Relaxed structures from a DFT study of gaseous Si(NMe2)2(OMe); name: bis(dimethylamido)(methoxo)silicon

They can include metastable forms and fragments. An ion may have rearranged or come apart. Learned potentials proposed many of the starting structures.

The neutral form of Si(NMe2)2(OMe) (5 C, 15 H, 2 N, 1 O and 1 Si atoms, doublet), relaxed in ωB97X-D3(BJ):
24
pbc="F F F"
Si -0.085 -0.163 -0.781
C -0.014 -0.669 1.952
N 0.07 -1.183 0.596
C 0.21 -2.623 0.517
H 0.895 -0.916 2.533
H -0.119 0.426 1.934
H -0.883 -1.09 2.492
H 0.27 -2.941 -0.535
H -0.648 -3.145 0.984
H 1.128 -2.968 1.03
C 2.23 1.151 -0.061
N 0.86 1.251 -0.531
C 0.531 2.55 -1.089
H 2.96 1.353 -0.868
H 2.424 0.142 0.333
H 2.417 1.877 0.751
H -0.517 2.566 -1.417
H 1.176 2.801 -1.953
H 0.667 3.341 -0.329
C -2.752 -0.389 -1.116
O -1.614 0.446 -1.012
H -3.652 0.243 -1.069
H -2.762 -0.941 -2.072
H -2.793 -1.12 -0.289

The cation of Si(NMe2)2(OMe) (5 C, 15 H, 2 N, 1 O and 1 Si atoms, charge +1, singlet), relaxed in ωB97X-D3(BJ):
24
pbc="F F F"
Si 0.087 -0.355 -0.114
C -0.488 1.96 1.264
N -0.47 0.492 1.187
C -1.003 -0.173 2.386
H -1.524 2.334 1.298
H 0.027 2.404 0.402
H 0.035 2.282 2.178
H -0.391 0.078 3.266
H -1.015 -1.264 2.259
H -2.037 0.16 2.566
C 0.943 -0.322 -2.706
N 0.098 0.249 -1.644
C -0.761 1.352 -2.094
H 1.551 -1.147 -2.315
H 1.61 0.457 -3.107
H 0.309 -0.705 -3.52
H -0.152 2.224 -2.38
H -1.344 1.024 -2.968
H -1.466 1.649 -1.306
C 1.227 -2.571 1.13
O 0.638 -1.824 0.048
H 1.494 -1.909 1.966
H 0.505 -3.33 1.462
H 2.127 -3.064 0.742

The anion of Si(NMe2)2(OMe) (5 C, 15 H, 2 N, 1 O and 1 Si atoms, charge -1, singlet), relaxed in ωB97X-D3(BJ):
24
pbc="F F F"
Si 0.333 -0.628 -0.837
C -0.45 -0.862 1.899
N 0.195 -1.472 0.762
C -0.023 -2.897 0.731
H -0.113 -1.329 2.85
H -0.201 0.207 1.95
H -1.561 -0.948 1.871
H 0.456 -3.324 -0.166
H -1.103 -3.177 0.696
H 0.408 -3.397 1.626
C 0.086 2.082 0.201
N 0.884 1.035 -0.372
C 2.287 1.337 -0.368
H 0.362 2.316 1.258
H -0.976 1.793 0.19
H 0.19 3.039 -0.362
H 2.84 0.531 -0.88
H 2.711 1.434 0.659
H 2.513 2.293 -0.895
C -1.774 0.41 -2.192
O -1.37 -0.229 -1.02
H -2.868 0.294 -2.329
H -1.552 1.499 -2.179
H -1.272 -0.008 -3.091
